Relaxed structures: Ia-3 Dy2O3(110) on Fm-3m SrS(100)

2 cells of Dy2O3(110) on 9 of SrS(100), with [1-1-1] along [01-3]; the film is strained by +4.7% and −1.3% in the plane and −1.3% along its normal. The learned potential PET-MAD placed the film on the substrate, for up to three pairs of terminations. DFT then relaxed up to 6 Å on each side of the interface, with the rest of the substrate held and the rest of the film rigid, and the same atoms of each slab alone.

The interface (80 Dy, 120 O, 54 S and 54 Sr atoms), relaxed in r2SCAN+rVV10:
308
Lattice="4.2603 8.5205 0 -17.041 4.2603 0 0 0 48" pbc="T T F"
S 0.004 0.003 6.752
Sr -6.387 2.133 6.797
Sr -2.126 2.133 6.797
S -12.777 4.264 6.752
S -8.517 4.264 6.752
S -4.257 4.264 6.752
S 0.004 4.264 6.752
Sr -14.907 6.393 6.797
Sr -10.647 6.393 6.797
Sr -6.387 6.393 6.797
Sr -2.126 6.393 6.797
Sr 2.134 6.393 6.797
S -12.777 8.524 6.752
S -8.517 8.524 6.752
S -4.257 8.524 6.752
S 0.004 8.524 6.752
Sr -10.647 10.653 6.797
Sr -6.387 10.653 6.797
Sr -17.036 4.264 9.739
Sr -12.776 4.264 9.739
Sr -8.516 4.264 9.739
Sr -4.255 4.264 9.739
Sr 0.005 4.264 9.739
Sr -12.776 8.524 9.739
Sr -8.516 8.524 9.739
Sr -4.255 8.524 9.739
Sr 0.005 8.524 9.739
S -6.387 2.134 9.755
S -2.127 2.134 9.755
S -14.908 6.395 9.755
S -10.648 6.395 9.755
S -6.387 6.395 9.755
S -2.127 6.395 9.755
S 2.133 6.395 9.755
S -10.648 10.655 9.755
S -6.387 10.655 9.755
S 0 0 12.761
Sr -6.39 2.13 12.761
Sr -2.13 2.13 12.761
S -12.781 4.26 12.761
S -8.521 4.26 12.761
S -4.26 4.26 12.761
S 0 4.26 12.761
Sr -14.911 6.39 12.761
Sr -10.651 6.39 12.761
Sr -6.39 6.39 12.761
Sr -2.13 6.39 12.761
Sr 2.13 6.39 12.761
S -12.781 8.521 12.761
S -8.521 8.521 12.761
S -4.26 8.521 12.761
S 0 8.521 12.761
Sr -10.651 10.651 12.761
Sr -6.39 10.651 12.761
Sr 0 0 15.774
S -6.39 2.13 15.774
S -2.13 2.13 15.774
Sr -12.781 4.26 15.774
Sr -8.521 4.26 15.774
Sr -4.26 4.26 15.774
Sr 0 4.26 15.774
S -14.911 6.39 15.774
S -10.651 6.39 15.774
S -6.39 6.39 15.774
S -2.13 6.39 15.774
S 2.13 6.39 15.774
Sr -12.781 8.521 15.774
Sr -8.521 8.521 15.774
Sr -4.26 8.521 15.774
Sr 0 8.521 15.774
S -10.651 10.651 15.774
S -6.39 10.651 15.774
Sr -2.112 2.264 18.709
S -16.992 4.276 18.693
S 0.092 4.348 18.733
Sr -14.909 6.372 18.735
Sr -2.087 6.466 18.734
Sr 2.135 6.496 18.698
S -12.793 8.498 18.687
Sr -6.366 2.177 18.815
S -12.851 4.137 18.837
S -4.217 4.327 18.808
S -4.242 8.513 18.845
S 0.065 8.614 18.767
Sr -10.667 10.562 18.759
Sr -6.389 10.568 18.847
S -8.557 4.208 18.888
Sr -10.676 6.257 18.872
Sr -6.402 6.338 18.858
S -8.59 8.439 18.922
Sr -0.063 0.31 21.52
Sr -13.057 8.479 21.471
S -1.883 2.469 21.59
S -1.89 6.621 21.642
Sr 0.235 4.601 21.708
S 2.332 6.635 21.667
S -6.189 2.155 21.774
S -14.998 6.401 21.767
S -6.445 10.306 21.828
Sr -13.07 3.858 21.876
S -11.054 6.192 21.9
S -6.291 6.184 21.857
Sr -4.115 8.454 21.939
Sr 0.335 8.734 21.85
Sr -3.887 4.395 21.992
Sr -8.602 8.158 22.085
S -11.001 10.375 22.285
Sr -8.715 3.965 22.395
O -2.558 4.581 24.198
O -8.517 11.576 24.239
O -1.214 1.03 24.255
O 0.21 5.294 24.333
O -0.209 8.649 24.328
Dy -6.082 1.745 24.387
Dy -1.489 6.672 24.375
O -7.565 7.985 24.35
Dy -11.868 8.297 24.415
O -3.106 8.499 24.399
O -10.028 3.648 24.52
O -7.157 3.748 24.494
Dy -13.098 11.848 24.53
Dy -0.74 3.194 24.616
Dy -6.67 5.958 24.552
Dy -6.832 10.162 24.634
Dy -11.726 5.03 24.743
O -13.497 9.715 24.699
O -10.338 6.728 24.803
O -13.186 6.7 24.905
Dy -2.961 0.914 25.809
O -15.75 3.978 25.835
O -4.694 2.529 25.946
O -5.025 6.1 25.877
Dy 1.798 5.41 26.01
O 1.002 3.29 26.093
O -10.839 9.15 26.071
Dy -8.656 3.601 26.214
Dy -3.447 4.478 26.199
O 2.593 7.643 26.221
Dy -9.058 7.68 26.163
O -5.127 9.923 26.175
Dy -9.725 11.135 26.151
O -7.853 5.802 26.4
Dy -3.944 8.032 26.442
O -1.824 2.906 26.478
Dy -14.557 5.955 26.457
O -2.221 6.468 26.469
O -8.026 9.737 26.516
O -12.814 4.467 26.616
Dy -12.736 12.044 27.828
O -10.195 3.537 27.902
O 0.389 5.52 27.867
Dy -6.251 5.68 27.915
O -10.271 6.996 27.94
O 0.374 9.02 27.857
O -7.243 3.507 28.027
O -13.704 9.888 27.988
Dy -5.436 2.215 28.065
Dy -0.143 3.311 28.068
Dy -11.848 8.703 28.065
O -2.597 8.915 28.082
Dy -6.46 9.843 28.074
O -4.479 4.393 28.219
O -13.27 6.854 28.169
O -5.403 7.795 28.229
O -10.904 10.895 28.227
O -16.054 5.623 28.259
Dy -1 7.209 28.265
Dy -11.659 5.201 28.354
O -1.728 2.873 29.589
O -8.118 9.263 29.589
Dy -8.737 3.75 29.678
O -7.516 5.823 29.686
Dy 1.914 5.88 29.678
O 3.135 7.953 29.686
O -13.202 4.344 29.789
O -2.551 6.474 29.789
Dy -2.852 0.854 29.905
Dy -14.569 6.18 29.905
Dy -9.242 7.244 29.905
Dy -3.919 8.31 29.905
O 1.105 3.755 30.024
O -5.286 10.145 30.024
O -4.579 2.274 30.123
Dy -3.356 4.349 30.132
O -10.97 8.665 30.123
Dy -9.746 10.739 30.132
O -10.368 5.224 30.22
O 0.283 7.354 30.22
Dy -0.436 2.974 31.52
Dy -6.827 9.364 31.52
O -7.611 3.663 31.598
O -13.096 6.717 31.564
O -2.445 8.847 31.564
O -14.001 10.053 31.598
Dy -11.978 4.735 31.738
O -15.887 5.549 31.688
Dy -1.327 6.865 31.738
O -5.237 7.679 31.688
O -4.812 4.59 31.823
Dy -6.647 5.835 31.762
O -11.202 10.98 31.823
Dy -13.037 12.225 31.762
O -1.801 1.158 31.926
O -1.869 4.635 31.911
O -8.191 7.549 31.926
O -8.26 11.025 31.911
Dy -5.798 2.402 31.983
Dy -12.188 8.793 31.983
O 0.71 3.694 33.342
O -10.36 5.047 33.272
Dy -14.58 6.444 33.349
O 0.29 7.177 33.272
Dy -3.929 8.574 33.349
O -5.68 10.085 33.342
O -4.157 2.373 33.526
O -10.547 8.763 33.526
Dy -8.709 3.517 33.594
Dy -3.385 4.584 33.594
Dy 1.941 5.647 33.594
Dy -9.775 10.975 33.594
O -13.265 4.663 33.664
O -2.614 6.793 33.664
O -7.48 5.471 33.845
Dy -9.231 6.981 33.839
O 3.17 7.601 33.845
Dy 1.42 9.111 33.839
O -7.061 1.989 33.917
O -13.451 8.379 33.917
Dy -11.62 4.635 35.204
Dy -0.97 6.765 35.204
O -4.901 4.529 35.277
O -15.621 5.873 35.262
O -4.97 8.003 35.262
O -11.291 10.919 35.277
Dy -0.122 3.331 35.426
O -1.957 4.572 35.364
Dy -6.512 9.722 35.426
O -8.348 10.963 35.364
O -1.533 1.483 35.503
Dy -5.441 2.301 35.45
O -7.924 7.873 35.503
Dy -11.832 8.691 35.45
O -9.809 3.371 35.59
O 0.841 5.502 35.59
O -10.715 6.707 35.624
O -0.064 8.837 35.624
Dy -6.335 6.19 35.669
Dy -12.726 12.581 35.669
O -7.057 1.832 36.959
O -13.448 8.223 36.959
O -12.842 4.761 37.057
Dy -3.408 4.821 37.062
O -2.191 6.891 37.057
Dy -9.799 11.211 37.062
O -7.87 5.402 37.19
O 2.78 7.532 37.19
Dy -2.841 0.849 37.279
Dy -14.579 6.176 37.266
Dy -9.231 7.24 37.279
Dy -3.928 8.306 37.266
O -4.204 2.695 37.371
O -10.594 9.085 37.371
Dy -8.673 3.27 37.48
O 0.742 3.346 37.534
Dy 1.977 5.4 37.48
O -5.648 9.736 37.534
O -15.707 4.153 37.614
O -5.056 6.283 37.614
Dy -5.702 1.939 38.913
Dy -12.093 8.33 38.913
O -1.371 1.393 38.987
O -2.218 4.734 38.959
O -10.574 6.64 39.023
O -7.761 7.784 38.987
O 0.077 8.77 39.023
O -8.609 11.124 38.959
O -10.114 3.515 39.249
Dy -11.949 4.798 39.155
O 0.536 5.645 39.249
Dy -6.669 5.807 39.246
Dy -1.298 6.928 39.155
Dy -13.059 12.198 39.246
O -7.219 3.56 39.319
O -13.524 6.487 39.266
O -2.873 8.617 39.266
O -13.61 9.95 39.319
Dy -0.4 3.452 39.541
Dy -6.79 9.843 39.541
O -4.52 2.723 40.58
O -15.639 4.078 40.616
O -4.989 6.208 40.616
O -10.91 9.113 40.58
Dy -2.813 1.236 40.672
Dy -9.204 7.626 40.672
Dy -8.701 3.539 40.831
Dy -3.306 4.596 40.841
Dy 1.949 5.669 40.831
Dy -9.697 10.986 40.841
O 1.387 3.505 40.995
O -8.268 5.652 40.99
Dy -14.544 5.839 41.037
O 2.382 7.783 40.99
Dy -3.893 7.969 41.037
O -5.003 9.895 40.995
O -1.793 3.077 41.225
O -12.857 4.477 41.163
O -2.206 6.607 41.163
O -8.184 9.467 41.225

The strained slab of Ia-3 Dy2O3(110) alone (80 Dy and 120 O atoms), relaxed in r2SCAN+rVV10:
200
Lattice="4.2603 8.5205 0 -17.041 4.2603 0 0 0 30.24" pbc="T T F"
O -1.142 1.381 6.674
Dy -5.825 1.785 6.737
O -2.32 4.825 6.65
O -7.533 7.771 6.674
Dy -12.215 8.175 6.737
O -8.711 11.215 6.65
O -10.674 6.613 6.837
O -0.023 8.743 6.837
O -7.061 3.614 6.855
Dy -11.997 4.715 6.938
Dy -6.697 5.796 6.903
Dy -1.347 6.845 6.938
Dy 3.953 7.926 6.903
O -13.451 10.005 6.855
O -10.291 3.446 7.016
O 0.359 5.576 7.016
O -13.473 6.527 7.043
O -2.822 8.657 7.043
Dy -0.588 3.513 7.084
Dy -6.978 9.903 7.083
Dy -2.861 1.09 8.248
O -15.711 3.986 8.223
O -5.06 6.116 8.223
Dy -9.252 7.481 8.248
O -4.624 2.609 8.349
O -11.014 8.999 8.349
Dy -8.713 3.438 8.473
Dy 1.938 5.568 8.472
O 1.151 3.41 8.556
Dy -3.402 4.587 8.56
O -7.927 5.688 8.633
O 2.723 7.818 8.633
O -5.24 9.8 8.556
Dy -9.792 10.978 8.56
O -1.742 3.108 8.904
O -12.84 4.388 8.927
Dy -14.58 5.921 8.861
O -2.19 6.518 8.927
Dy -3.929 8.051 8.861
O -8.132 9.498 8.904
Dy -6.3 5.666 10.24
O -10.245 6.944 10.247
O 0.406 9.075 10.248
Dy -12.691 12.056 10.24
O -10.191 3.466 10.275
O 0.459 5.596 10.274
Dy -5.43 2.257 10.447
O -7.261 3.511 10.366
Dy -11.821 8.648 10.447
O -13.651 9.901 10.366
Dy -0.097 3.384 10.467
O -13.237 6.818 10.507
O -2.587 8.948 10.507
Dy -6.488 9.774 10.467
O -4.493 4.445 10.595
O -16.047 5.631 10.641
O -5.396 7.762 10.641
O -10.883 10.835 10.595
Dy -11.622 5.133 10.678
Dy -0.971 7.263 10.678
O -1.71 2.87 11.966
O -8.101 9.26 11.966
Dy -8.72 3.747 12.055
O -7.498 5.82 12.062
Dy 1.931 5.877 12.055
O 3.152 7.95 12.062
O -13.185 4.341 12.166
O -2.534 6.471 12.166
Dy -2.835 0.851 12.282
Dy -14.552 6.178 12.282
Dy -9.225 7.242 12.282
Dy -3.901 8.308 12.282
O 1.122 3.752 12.401
O -5.268 10.142 12.401
O -4.562 2.272 12.5
Dy -3.339 4.346 12.509
O -10.952 8.662 12.5
Dy -9.729 10.736 12.509
O -10.35 5.221 12.597
O 0.301 7.351 12.597
Dy -0.419 2.971 13.897
O -13.078 6.714 13.941
O -2.428 8.844 13.941
Dy -6.809 9.362 13.897
O -7.594 3.66 13.975
O -13.984 10.05 13.975
Dy -11.961 4.732 14.115
O -15.87 5.546 14.065
Dy -6.63 5.832 14.139
Dy -1.31 6.862 14.115
O -5.219 7.676 14.065
Dy -13.02 12.222 14.139
O -4.794 4.587 14.2
O -11.185 10.978 14.2
O -1.784 1.156 14.303
O -1.852 4.632 14.288
O -8.174 7.546 14.303
O -8.242 11.023 14.288
Dy -5.78 2.399 14.36
Dy -12.171 8.79 14.36
O -10.343 5.044 15.649
O 0.308 7.174 15.649
O 0.728 3.691 15.719
Dy -14.562 6.441 15.726
Dy -3.912 8.571 15.726
O -5.663 10.082 15.719
O -4.139 2.37 15.904
O -10.529 8.761 15.904
Dy -8.692 3.514 15.971
Dy -3.367 4.581 15.972
O -13.248 4.66 16.041
Dy 1.959 5.644 15.971
O -2.597 6.79 16.041
Dy -9.758 10.972 15.972
O -7.463 5.468 16.222
Dy -9.213 6.978 16.216
O 3.188 7.598 16.222
Dy 1.437 9.108 16.216
O -7.043 1.986 16.294
O -13.434 8.376 16.294
Dy -11.603 4.632 17.581
O -15.603 5.87 17.639
Dy -0.952 6.762 17.581
O -4.953 8 17.639
O -4.884 4.526 17.654
O -1.94 4.569 17.741
O -11.274 10.916 17.654
O -8.33 10.96 17.741
Dy -5.424 2.298 17.827
Dy -0.104 3.328 17.802
Dy -11.814 8.689 17.827
Dy -6.495 9.719 17.802
O -1.516 1.48 17.88
O -7.906 7.87 17.88
O -9.792 3.369 17.967
O 0.859 5.499 17.967
Dy -6.318 6.187 18.046
O -10.697 6.704 18.001
O -0.047 8.834 18.001
Dy -12.708 12.578 18.046
O -7.04 1.829 19.336
O -13.43 8.22 19.336
O -12.824 4.758 19.434
Dy -3.391 4.818 19.439
O -2.174 6.889 19.434
Dy -9.781 11.208 19.439
O -7.853 5.399 19.567
Dy -14.561 6.173 19.643
O 2.798 7.529 19.567
Dy -3.911 8.303 19.643
Dy -2.823 0.846 19.656
O -4.186 2.692 19.748
Dy -9.214 7.237 19.656
O -10.577 9.082 19.748
Dy -8.656 3.267 19.857
O 0.759 3.343 19.911
Dy 1.995 5.397 19.857
O -5.631 9.734 19.911
O -15.69 4.15 19.991
O -5.039 6.28 19.991
Dy -5.685 1.937 21.29
O -2.201 4.731 21.336
Dy -12.075 8.327 21.29
O -8.591 11.122 21.336
O -1.354 1.391 21.364
O -10.557 6.637 21.4
O -7.744 7.781 21.364
O 0.094 8.767 21.4
Dy -11.931 4.795 21.532
Dy -1.281 6.926 21.532
O -10.097 3.513 21.626
O 0.554 5.643 21.626
Dy -6.651 5.804 21.623
O -13.507 6.484 21.643
O -2.856 8.614 21.643
Dy -13.042 12.195 21.623
O -7.202 3.557 21.696
O -13.592 9.947 21.696
Dy -0.382 3.45 21.918
Dy -6.773 9.84 21.918
Dy -2.796 1.233 23.049
O -4.502 2.72 22.957
O -15.622 4.075 22.993
O -4.971 6.205 22.993
Dy -9.186 7.624 23.049
O -10.893 9.11 22.957
Dy -8.684 3.536 23.208
Dy -3.289 4.593 23.218
Dy 1.967 5.666 23.208
Dy -9.679 10.983 23.218
O 1.405 3.502 23.372
O -8.251 5.65 23.367
Dy -14.526 5.836 23.414
O 2.4 7.78 23.367
Dy -3.876 7.966 23.414
O -4.985 9.892 23.372
O -12.839 4.474 23.54
O -2.189 6.604 23.54
O -1.776 3.074 23.602
O -8.166 9.464 23.602

The interface (80 Dy, 120 O, 54 S and 54 Sr atoms), relaxed in r2SCAN+rVV10:
308
Lattice="4.2603 8.5205 0 -17.041 4.2603 0 0 0 48" pbc="T T F"
S 0.004 0.003 6.756
Sr -6.387 2.133 6.802
Sr -2.126 2.133 6.802
S -12.777 4.264 6.756
S -8.517 4.264 6.756
S -4.257 4.264 6.756
S 0.004 4.264 6.756
Sr -14.907 6.393 6.802
Sr -10.647 6.393 6.802
Sr -6.387 6.393 6.802
Sr -2.126 6.393 6.802
Sr 2.134 6.393 6.802
S -12.777 8.524 6.756
S -8.517 8.524 6.756
S -4.257 8.524 6.756
S 0.004 8.524 6.756
Sr -10.647 10.653 6.802
Sr -6.387 10.653 6.802
Sr -17.036 4.264 9.744
Sr -12.776 4.264 9.744
Sr -8.516 4.264 9.744
Sr -4.255 4.264 9.744
Sr 0.005 4.264 9.744
Sr -12.776 8.524 9.744
Sr -8.516 8.524 9.744
Sr -4.255 8.524 9.744
Sr 0.005 8.524 9.744
S -6.387 2.134 9.759
S -2.127 2.134 9.759
S -14.908 6.395 9.759
S -10.648 6.395 9.759
S -6.387 6.395 9.759
S -2.127 6.395 9.759
S 2.133 6.395 9.759
S -10.648 10.655 9.759
S -6.387 10.655 9.759
S 0 0 12.766
Sr -6.39 2.13 12.766
Sr -2.13 2.13 12.766
S -12.781 4.26 12.766
S -8.521 4.26 12.766
S -4.26 4.26 12.766
S 0 4.26 12.766
Sr -14.911 6.39 12.766
Sr -10.651 6.39 12.766
Sr -6.39 6.39 12.766
Sr -2.13 6.39 12.766
Sr 2.13 6.39 12.766
S -12.781 8.521 12.766
S -8.521 8.521 12.766
S -4.26 8.521 12.766
S 0 8.521 12.766
Sr -10.651 10.651 12.766
Sr -6.39 10.651 12.766
Sr 0 0 15.778
S -6.39 2.13 15.778
S -2.13 2.13 15.778
Sr -12.781 4.26 15.778
Sr -8.521 4.26 15.778
Sr -4.26 4.26 15.778
Sr 0 4.26 15.778
S -14.911 6.39 15.778
S -10.651 6.39 15.778
S -6.39 6.39 15.778
S -2.13 6.39 15.778
S 2.13 6.39 15.778
Sr -12.781 8.521 15.778
Sr -8.521 8.521 15.778
Sr -4.26 8.521 15.778
Sr 0 8.521 15.778
S -10.651 10.651 15.778
S -6.39 10.651 15.778
Sr -2.116 2.162 18.717
S -0.033 4.252 18.723
Sr 2.165 6.277 18.702
Sr -2.097 6.486 18.736
S 4.195 8.443 18.735
S 0.004 8.58 18.663
Sr -6.381 2.294 18.797
S -4.18 4.376 18.773
Sr -14.907 6.269 18.755
Sr -6.389 6.446 18.816
S -12.839 8.399 18.797
Sr -10.701 10.521 18.796
S -12.824 4.165 18.873
S -8.514 4.303 18.883
Sr -10.686 6.352 18.902
S -8.515 8.504 18.884
S -4.178 8.596 18.854
Sr -6.378 10.676 18.864
Sr 0.152 8.703 21.416
Sr 0.02 4.172 21.553
S 1.999 6.247 21.596
S -2.138 2.217 21.733
S -15.22 5.95 21.654
Sr 3.985 8.231 21.651
S -6.099 2.485 21.832
Sr -3.94 4.674 21.761
S -6.222 6.573 21.772
S -10.873 10.272 21.766
S -10.753 6.307 21.944
Sr -4.001 8.798 21.927
S -6.408 10.694 21.894
Sr -13.088 3.969 22.005
Sr -8.409 8.476 22.022
S -1.791 6.684 22.084
Sr -8.455 4.366 22.353
Sr -13.251 8.107 22.355
O -4.182 5.231 24.221
O -4.639 8.83 24.236
O -14.193 3.621 24.33
O -14.937 7.244 24.297
Dy -11.314 10.285 24.425
Dy -5.372 3.313 24.483
O -9.858 4.146 24.493
Dy -15.896 5.209 24.543
Dy -5.789 6.854 24.497
O -12.104 8.1 24.636
O -7.477 8.454 24.566
O -6.936 4.757 24.685
Dy -10.826 6.124 24.653
O 0.836 6.195 24.657
Dy -0.508 7.849 24.693
Dy -6.127 10.43 24.678
O -12.885 11.675 24.719
O -1.664 9.736 24.841
O -0.612 2.108 24.948
Dy 0.403 4.14 25.039
Dy -13.666 7.242 26.101
O 1.087 8.625 26.062
Dy -3.309 9.031 26.08
O -4.026 3.326 26.22
O -9.379 6.54 26.18
Dy 2.366 6.79 26.178
Dy -8.429 4.45 26.28
O -12.142 5.503 26.276
Dy -3.159 5.457 26.265
O -1.725 7.326 26.342
O -10.252 9.995 26.268
Dy -13.5 3.617 26.413
O -4.681 7.147 26.446
O -4.667 10.748 26.43
O -7.511 10.761 26.421
Dy -2.102 2.159 26.532
O -1.254 4.357 26.522
Dy -8.497 8.648 26.546
O 1.829 4.489 26.642
O -15.021 5.369 26.552
O -6.745 4.802 27.827
O -13.076 11.279 27.829
O -2.097 9.846 27.94
Dy -10.879 6.303 28.013
O -12.595 7.816 27.991
Dy -0.311 8.379 27.95
O -0.507 2.191 28.148
O -6.873 8.555 28.119
Dy -5.084 3.257 28.212
Dy 0.233 4.45 28.243
O 1.06 6.649 28.228
Dy -11.423 9.78 28.218
Dy -6.116 10.745 28.193
O -9.641 4.441 28.258
Dy -16.216 4.7 28.407
O -3.87 5.213 28.444
Dy -5.604 6.718 28.433
O -3.419 1.723 28.518
O -9.77 8.212 28.499
O -10.204 11.722 28.453
Dy -7.98 4.443 29.796
Dy 2.671 6.573 29.796
O -1.26 4.336 29.868
O -11.98 5.681 29.854
O -1.329 7.811 29.854
O -7.651 10.727 29.868
Dy -1.801 2.109 30.042
O -8.967 2.25 29.956
O 1.683 4.38 29.956
Dy -13.522 7.399 30.017
Dy -8.191 8.499 30.042
Dy -2.872 9.529 30.017
O -14.934 5.551 30.094
O -4.283 7.681 30.094
O -6.169 3.179 30.182
O -7.074 6.514 30.215
O 3.576 8.644 30.215
O -12.559 9.569 30.182
Dy -13.345 3.868 30.261
Dy -2.695 5.998 30.261
O -3.412 1.615 31.559
Dy 0.229 4.623 31.648
O -9.803 8.006 31.559
Dy -6.161 11.013 31.648
O -9.201 4.566 31.655
O 1.45 6.696 31.655
O -4.236 5.216 31.758
O -10.627 11.607 31.758
Dy -16.254 4.923 31.875
Dy -10.927 5.987 31.875
Dy -5.603 7.053 31.875
Dy -0.277 8.117 31.875
O -0.58 2.497 31.993
O -6.97 8.887 31.993
Dy -5.041 3.091 32.101
O -12.654 7.407 32.093
Dy -11.431 9.482 32.101
O -2.004 9.537 32.093
O -12.052 3.967 32.19
O -1.402 6.097 32.19
Dy -2.121 1.717 33.489
O -14.78 5.459 33.534
O -4.13 7.589 33.534
Dy -8.511 8.107 33.489
O -9.296 2.405 33.568
O 1.355 4.535 33.568
Dy -13.663 3.478 33.708
Dy -8.332 4.577 33.732
Dy -3.012 5.608 33.708
O -6.922 6.421 33.658
Dy 2.319 6.707 33.732
O 3.729 8.552 33.658
O -6.496 3.333 33.793
O -12.887 9.723 33.793
O -3.554 3.378 33.88
O -9.876 6.291 33.896
O 0.775 8.421 33.896
O -9.944 9.768 33.88
Dy -13.873 7.535 33.953
Dy -3.222 9.665 33.953
O -12.045 3.789 35.242
O -1.394 5.919 35.242
O -0.974 2.437 35.311
Dy -16.265 5.186 35.319
Dy -5.614 7.316 35.319
O -7.365 8.827 35.311
O -12.232 7.506 35.496
O -1.581 9.636 35.496
Dy -5.069 3.327 35.564
Dy 0.257 4.39 35.563
O -4.299 5.535 35.633
Dy -11.46 9.717 35.564
Dy -6.134 10.78 35.563
O -10.689 11.926 35.633
O -9.165 4.213 35.815
Dy -10.915 5.724 35.809
O 1.486 6.343 35.815
Dy -0.265 7.854 35.809
O -15.136 7.122 35.886
O -4.485 9.252 35.886
O -0.283 0.326 37.223
O -6.601 3.276 37.237
Dy -13.283 3.385 37.174
Dy -2.633 5.515 37.174
O -6.674 6.717 37.223
O -12.991 9.667 37.237
O -3.644 3.297 37.325
O -10.035 9.688 37.325
Dy -1.811 2.072 37.371
Dy -13.519 7.418 37.418
Dy -8.202 8.463 37.371
Dy -2.868 9.548 37.418
O -9.607 6.62 37.468
O 1.044 8.75 37.468
O -0.818 4.254 37.6
Dy -8.04 4.948 37.6
O -12.393 5.467 37.574
Dy 2.611 7.078 37.6
O -1.742 7.597 37.574
O -7.208 10.645 37.6
Dy -5.122 3.514 39.031
O -3.926 5.601 38.968
O -15.165 6.9 38.958
O -4.514 9.03 38.958
Dy -11.513 9.904 39.031
O -10.317 11.992 38.968
O -9.575 4.175 39.167
O 1.075 6.305 39.167
Dy -16.284 4.892 39.298
Dy -5.634 7.022 39.298
Dy -10.962 6.035 39.364
O -12.339 7.816 39.374
Dy -0.311 8.165 39.364
O -1.689 9.947 39.374
O -0.983 2.061 39.456
O -7.374 8.451 39.456
Dy 0.257 4.171 39.622
O -6.752 4.986 39.626
Dy -6.134 10.561 39.622
O -13.142 11.376 39.626
O -12.424 5.257 40.752
Dy -13.962 6.905 40.794
O -1.774 7.387 40.752
Dy -3.312 9.035 40.794
O -3.953 3.448 40.884
Dy -8.382 4.515 40.926
Dy 2.269 6.645 40.926
O -10.343 9.838 40.884
Dy -13.684 3.501 40.962
Dy -3.033 5.631 40.962
O -9.329 6.503 40.976
O 1.322 8.633 40.976
Dy -2.262 2.259 41.159
O -8.655 2.393 41.197
O -1.279 4.239 41.163
O 1.995 4.523 41.197
O -15.227 5.113 41.227
O -4.577 7.243 41.227
Dy -8.652 8.649 41.159
O -7.669 10.63 41.163
